Relaxed crystal structures

ZrCoGeH (P4/nmm), relaxed in r2SCAN:
{"group": "P4/nmm", "origin": 2, "cell": {"a": 3.769, "c": 6.76}, "sites": [["Zr", "2c", 0.25, 0.25, 0.3412], ["Co", "2a", 0.75, 0.25, 0], ["Ge", "2c", 0.25, 0.25, 0.8018], ["H", "2b", 0.75, 0.25, 0.5]]}

Nb6CoGe (Pm-3), relaxed in r2SCAN:
{"group": "Pm-3", "cell": {"a": 5.113}, "sites": [["Co", "1a", 0, 0, 0], ["Ge", "1b", 0.5, 0.5, 0.5], ["Nb", "6f", 0.2447, 0, 0.5]]}

Nb4CoGe (I422), relaxed in r2SCAN:
{"group": "I422", "cell": {"a": 6.208, "c": 5.076}, "sites": [["Co", "2a", 0, 0, 0], ["Ge", "2b", 0, 0, 0.5], ["Nb", "8j", 0.158, 0.658, 0.25]]}

Tc6CoGe (P-6m2), relaxed in r2SCAN:
{"group": "P-6m2", "cell": {"a": 5.365, "c": 4.364}, "sites": [["Co", "1a", 0, 0, 0], ["Ge", "1d", "1/3", "2/3", 0.5], ["Tc", "3j", 0.4997, 0.5003, 0], ["Tc", "3k", 0.8379, 0.1621, 0.5]]}

Ta4CoGe (I422), relaxed in r2SCAN:
{"group": "I422", "cell": {"a": 6.209, "c": 5.013}, "sites": [["Co", "2a", 0, 0, 0], ["Ge", "2b", 0, 0, 0.5], ["Ta", "8j", 0.1591, 0.6591, 0.25]]}

Zr4CoGe (I422), relaxed in r2SCAN:
{"group": "I422", "cell": {"a": 6.521, "c": 5.477}, "sites": [["Co", "2a", 0, 0, 0], ["Ge", "2b", 0, 0, 0.5], ["Zr", "8j", 0.1615, 0.6615, 0.25]]}

Tc7Ge (P-6m2), relaxed in r2SCAN:
{"group": "P-6m2", "cell": {"a": 5.478, "c": 4.362}, "sites": [["Tc", "1a", 0, 0, 0], ["Ge", "1d", "1/3", "2/3", 0.5], ["Tc", "3j", 0.498, 0.502, 0], ["Tc", "3k", 0.8324, 0.1676, 0.5]]}

Tc6CoGe (Pmm2), relaxed in r2SCAN:
{"group": "Pmm2", "cell": {"a": 5.355, "b": 4.354, "c": 4.691}, "sites": [["Ge", "1a", 0, 0, 0], ["Tc", "1c", 0.5, 0, 0.0092], ["Tc", "2e", 0.2568, 0, 0.4965], ["Tc", "1b", 0, 0.5, 0.3261], ["Co", "1d", 0.5, 0.5, 0.3332], ["Tc", "2f", 0.2531, 0.5, 0.8364]]}

Tc4CoGe3 (P4/mmm), relaxed in r2SCAN:
{"group": "P4/mmm", "cell": {"a": 2.939, "c": 12.51}, "sites": [["Co", "1a", 0, 0, 0], ["Ge", "2h", 0.5, 0.5, 0.1133], ["Tc", "2g", 0, 0, 0.2409], ["Tc", "2h", 0.5, 0.5, 0.3751], ["Ge", "1b", 0, 0, 0.5]]}

Tc4CoAl2Ge (P4/mmm), relaxed in r2SCAN:
{"group": "P4/mmm", "cell": {"a": 2.923, "c": 12.474}, "sites": [["Co", "1a", 0, 0, 0], ["Al", "2h", 0.5, 0.5, 0.1105], ["Tc", "2g", 0, 0, 0.241], ["Tc", "2h", 0.5, 0.5, 0.372], ["Ge", "1b", 0, 0, 0.5]]}

Re6CoGe (P-6m2), relaxed in r2SCAN:
{"group": "P-6m2", "cell": {"a": 5.415, "c": 4.402}, "sites": [["Co", "1a", 0, 0, 0], ["Ge", "1d", "1/3", "2/3", 0.5], ["Re", "3j", 0.4996, 0.5004, 0], ["Re", "3k", 0.8377, 0.1623, 0.5]]}

Ti2Tc3CoGe2 (P-4m2), relaxed in r2SCAN:
{"group": "P-4m2", "cell": {"a": 4.269, "c": 6.034}, "sites": [["Co", "1a", 0, 0, 0], ["Tc", "1b", 0.5, 0.5, 0], ["Tc", "1c", 0.5, 0.5, 0.5], ["Tc", "1d", 0, 0, 0.5], ["Ti", "2g", 0, 0.5, 0.2468], ["Ge", "2g", 0, 0.5, 0.7545]]}
